Relaxed structures: R-3 ZnSnF6(01-12) on Fm-3m CaF2(110)

3 cells of ZnSnF6(01-12) on 4 of CaF2(110), with [01-1-1] along [001]; the film is strained by +2.3% and −1.1% in the plane and +0.6% along its normal. The learned potential PET-MAD placed the film on the substrate, for up to three pairs of terminations. DFT then relaxed up to 6 Å on each side of the interface, with the rest of the substrate held and the rest of the film rigid, and the same atoms of each slab alone.

The interface (40 Ca, 170 F, 15 Sn and 15 Zn atoms), relaxed in r2SCAN+rVV10:
240
Lattice="0 5.4269 0 -15.3495 0 0 0 0 51.2" pbc="T T F"
F -15.347 1.426 6.617
F -11.509 1.426 6.617
F -7.672 1.426 6.617
F -3.835 1.426 6.617
F -15.346 4 6.625
F -11.509 4 6.625
F -7.671 4 6.625
F -3.834 4 6.625
Ca -13.428 2.713 6.805
Ca -9.591 2.713 6.805
Ca -5.753 2.713 6.805
Ca -1.916 2.713 6.805
Ca -11.511 0 8.476
Ca -7.673 0 8.476
Ca -3.836 0 8.476
Ca 0.001 0 8.476
F -13.429 1.349 8.579
F -9.591 1.349 8.579
F -5.754 1.349 8.579
F -1.917 1.349 8.579
F -13.428 4.078 8.581
F -9.591 4.078 8.581
F -5.754 4.078 8.581
F -1.916 4.078 8.581
F -11.511 1.355 10.463
F -7.673 1.355 10.463
F -3.836 1.355 10.463
F 0.001 1.355 10.463
Ca -13.43 2.713 10.499
Ca -9.593 2.713 10.499
Ca -5.755 2.713 10.499
Ca -1.918 2.713 10.499
F -11.511 4.071 10.464
F -7.674 4.071 10.464
F -3.836 4.071 10.464
F 0.001 4.071 10.464
Ca -11.512 0 12.393
Ca -7.675 0 12.393
Ca -3.837 0 12.393
Ca 0 0 12.393
F -13.431 1.357 12.393
F -9.593 1.357 12.393
F -5.756 1.357 12.393
F -1.919 1.357 12.393
F -13.431 4.07 12.393
F -9.593 4.07 12.393
F -5.756 4.07 12.393
F -1.919 4.07 12.393
F -11.512 1.357 14.312
F -7.675 1.357 14.312
F -3.837 1.357 14.312
F 0 1.357 14.312
Ca -13.431 2.713 14.312
Ca -9.593 2.713 14.312
Ca -5.756 2.713 14.312
Ca -1.919 2.713 14.312
F -11.512 4.07 14.312
F -7.675 4.07 14.312
F -3.837 4.07 14.312
F 0 4.07 14.312
Ca -11.512 0 16.23
Ca -7.675 0 16.23
Ca -3.837 0 16.23
Ca 0 0 16.23
F -13.431 1.357 16.23
F -9.593 1.357 16.23
F -5.756 1.357 16.23
F -1.919 1.357 16.23
F -13.431 4.07 16.23
F -9.593 4.07 16.23
F -5.756 4.07 16.23
F -1.919 4.07 16.23
F -11.512 1.357 18.149
F -7.675 1.357 18.149
F -3.837 1.357 18.149
F 0 1.357 18.149
Ca -13.431 2.713 18.149
Ca -9.593 2.713 18.149
Ca -5.756 2.713 18.149
Ca -1.919 2.713 18.149
F -11.512 4.07 18.149
F -7.675 4.07 18.149
F -3.837 4.07 18.149
F 0 4.07 18.149
Ca -15.341 0.002 20.049
Ca -7.684 0 20.038
Ca -3.831 0.002 20.014
Ca -11.517 0.001 20.051
F -13.431 1.362 20.086
F -9.602 1.359 20.08
F -5.763 1.354 20.053
F -1.902 1.359 20.062
F -13.431 4.066 20.088
F -9.601 4.068 20.081
F -5.762 4.075 20.056
F -1.904 4.073 20.061
F -3.828 1.37 21.894
F -3.826 4.06 21.903
F -11.52 1.369 21.983
F -7.674 1.364 21.95
F -0.002 1.366 21.983
Ca -5.751 2.714 22.007
Ca -1.917 2.719 22.032
F -11.516 4.059 21.984
F -7.674 4.061 21.955
F -0.006 4.075 21.985
Ca -13.441 2.717 22.091
Ca -9.59 2.712 22.074
Ca -3.843 0.001 23.664
Ca -7.643 5.425 23.742
Ca -11.509 0.001 23.763
Ca -0.038 0.012 23.789
F -5.702 1.313 23.831
F -9.563 1.297 23.93
F -1.978 1.316 23.877
F -5.702 4.108 23.859
F -1.961 4.122 23.91
F -13.457 1.302 23.967
F -13.463 4.131 23.966
F -9.568 4.119 23.951
F -6.677 0.054 25.968
F -11.408 0.061 26.105
F -0.908 0.162 26.142
F -3.485 4.675 27.225
F -2.929 1.938 27.286
F -13.21 1.955 27.298
F -8.126 2.019 27.342
F -13.846 4.69 27.361
F -8.81 4.746 27.476
Sn -12.224 0.311 27.808
Sn -7.136 0.349 27.782
Sn -1.885 0.317 27.774
Zn -4.438 3.083 27.9
Zn -14.701 3.042 27.965
Zn -9.663 3.065 27.96
F -5.509 1.456 28.131
F -10.658 1.423 28.342
F -6.074 4.154 28.29
F -0.363 1.429 28.431
F -1.023 4.042 28.364
F -11.325 4.057 28.403
F -2.605 0.489 29.623
F -12.874 0.538 29.668
F -7.681 0.55 29.669
F -13.945 3.266 29.787
F -8.853 3.25 29.781
F -3.747 3.251 29.756
F -6.071 2.454 31.044
F -10.498 5.141 31.045
F -5.372 5.143 31.048
F -0.269 5.136 31.046
F -11.199 2.456 31.06
F -0.968 2.459 31.061
Zn -12.155 0.757 31.547
Zn -1.923 0.755 31.53
Zn -7.032 0.758 31.562
Sn -14.704 3.473 31.59
Sn -9.59 3.474 31.588
Sn -4.469 3.474 31.583
F -13.799 1.799 32.1
F -8.682 1.799 32.1
F -3.566 1.799 32.1
F -13.089 4.488 32.097
F -7.972 4.488 32.097
F -2.856 4.488 32.097
F -11.441 0.998 33.438
F -6.325 0.998 33.438
F -1.208 0.998 33.438
F -10.299 3.695 33.404
F -5.182 3.695 33.404
F -0.066 3.695 33.404
F -13.766 0.209 34.749
F -8.65 0.209 34.749
F -3.534 0.209 34.749
F -13.053 2.899 34.741
F -7.936 2.899 34.741
F -2.82 2.899 34.741
Sn -12.149 1.22 35.273
Sn -7.032 1.22 35.273
Sn -1.916 1.22 35.273
Zn -14.706 3.933 35.273
Zn -9.589 3.933 35.273
Zn -4.473 3.933 35.273
F -10.531 2.233 35.8
F -5.414 2.233 35.8
F -0.298 2.233 35.8
F -11.241 4.971 35.803
F -6.124 4.971 35.803
F -1.008 4.971 35.803
F -12.857 1.44 37.107
F -7.74 1.44 37.107
F -2.624 1.44 37.107
F -13.999 4.17 37.141
F -8.883 4.17 37.141
F -3.766 4.17 37.141
F -10.495 0.644 38.443
F -5.378 0.644 38.443
F -0.262 0.644 38.443
F -11.208 3.381 38.451
F -6.092 3.381 38.451
F -0.975 3.381 38.451
Zn -12.147 1.678 38.975
Zn -7.031 1.678 38.975
Zn -1.914 1.678 38.975
Sn -14.707 4.391 38.976
Sn -9.59 4.391 38.976
Sn -4.474 4.391 38.976
F -13.797 2.721 39.511
F -8.681 2.721 39.511
F -3.564 2.721 39.511
F -13.099 5.413 39.507
F -7.983 5.413 39.507
F -2.866 5.413 39.507
F -10.359 4.609 40.774
F -5.243 4.609 40.774
F -0.126 4.609 40.774
F -11.489 1.906 40.911
F -6.373 1.906 40.911
F -1.256 1.906 40.911
F -13.691 0.988 42.236
F -8.574 0.988 42.236
F -3.458 0.988 42.236
F -13.048 3.775 42.214
F -7.931 3.775 42.214
F -2.815 3.775 42.214
Zn -14.703 4.783 42.591
Zn -9.586 4.783 42.591
Zn -4.47 4.783 42.591
Sn -12.112 2.094 42.795
Sn -6.995 2.094 42.795
Sn -1.879 2.094 42.795
F -10.469 3.157 43.214
F -5.353 3.157 43.214
F -0.236 3.157 43.214
F -11.088 0.439 43.263
F -5.972 0.439 43.263
F -0.855 0.439 43.263
F -12.839 2.276 44.542
F -7.722 2.276 44.542
F -2.606 2.276 44.542

The strained slab of R-3 ZnSnF6(01-12) alone (90 F, 15 Sn and 15 Zn atoms), relaxed in r2SCAN+rVV10:
120
Lattice="0 5.4269 0 -15.3495 0 0 0 0 32" pbc="T T F"
F -11.484 0.168 6.727
F -6.367 0.168 6.727
F -1.252 0.169 6.726
F -13.209 2.001 8.031
F -8.094 2 8.031
F -2.976 2.001 8.031
F -13.827 4.713 8.086
F -8.711 4.714 8.086
F -3.594 4.713 8.085
Sn -12.184 0.347 8.477
Sn -7.068 0.346 8.477
Sn -1.951 0.347 8.477
Zn -14.7 3.084 8.725
Zn -9.584 3.084 8.725
Zn -4.467 3.084 8.725
F -10.609 1.448 9.031
F -5.493 1.448 9.031
F -0.377 1.448 9.032
F -11.25 4.099 9.057
F -6.133 4.099 9.057
F -1.017 4.099 9.057
F -12.809 0.544 10.359
F -7.693 0.543 10.359
F -2.575 0.544 10.359
F -13.934 3.272 10.532
F -8.817 3.273 10.532
F -3.701 3.273 10.532
F -11.183 2.465 11.785
F -6.067 2.465 11.785
F -0.95 2.465 11.785
F -10.492 5.148 11.782
F -5.376 5.149 11.782
F -0.259 5.148 11.782
Zn -12.152 0.768 12.269
Zn -7.036 0.768 12.268
Zn -1.919 0.768 12.269
Sn -14.7 3.486 12.333
Sn -9.583 3.486 12.333
Sn -4.467 3.486 12.333
F -13.793 1.811 12.84
F -8.677 1.811 12.84
F -3.56 1.811 12.84
F -13.083 4.5 12.837
F -7.967 4.5 12.837
F -2.85 4.5 12.837
F -10.293 3.707 14.144
F -5.177 3.707 14.144
F -0.06 3.707 14.144
F -11.436 1.01 14.178
F -6.319 1.01 14.178
F -1.203 1.01 14.178
F -13.761 0.221 15.489
F -8.645 0.221 15.489
F -3.528 0.221 15.489
F -13.047 2.911 15.481
F -7.931 2.911 15.481
F -2.814 2.911 15.481
Sn -12.143 1.232 16.013
Sn -7.026 1.232 16.013
Sn -1.91 1.232 16.013
Zn -14.7 3.945 16.012
Zn -9.584 3.945 16.012
Zn -4.467 3.945 16.012
F -10.525 2.245 16.54
F -5.409 2.245 16.54
F -0.292 2.245 16.54
F -11.235 4.983 16.542
F -6.118 4.983 16.542
F -1.002 4.983 16.542
F -12.851 1.452 17.847
F -7.735 1.452 17.847
F -2.618 1.452 17.847
F -13.994 4.182 17.88
F -8.877 4.182 17.88
F -3.761 4.182 17.88
F -10.489 0.656 19.183
F -5.373 0.656 19.183
F -0.256 0.656 19.183
F -11.203 3.393 19.191
F -6.086 3.393 19.191
F -0.97 3.393 19.191
Zn -12.142 1.69 19.715
Zn -7.025 1.69 19.715
Zn -1.909 1.69 19.715
Sn -14.701 4.404 19.716
Sn -9.585 4.404 19.716
Sn -4.468 4.404 19.716
F -13.093 5.425 20.247
F -7.977 5.425 20.247
F -2.86 5.425 20.247
F -13.792 2.734 20.251
F -8.675 2.734 20.251
F -3.559 2.734 20.251
F -10.354 4.621 21.514
F -5.237 4.621 21.514
F -0.121 4.621 21.514
F -11.484 1.918 21.651
F -6.367 1.918 21.651
F -1.251 1.918 21.651
F -13.685 1 22.976
F -8.568 1 22.976
F -3.452 1 22.976
F -13.042 3.787 22.954
F -7.926 3.787 22.954
F -2.809 3.787 22.954
Zn -14.697 4.795 23.331
Zn -9.581 4.795 23.331
Zn -4.464 4.795 23.331
Sn -12.106 2.106 23.535
Sn -6.989 2.106 23.535
Sn -1.873 2.106 23.535
F -11.083 0.451 24.002
F -5.966 0.451 24.002
F -0.85 0.451 24.002
F -10.463 3.17 23.954
F -5.347 3.17 23.954
F -0.23 3.17 23.954
F -12.833 2.288 25.282
F -7.717 2.288 25.282
F -2.6 2.288 25.282
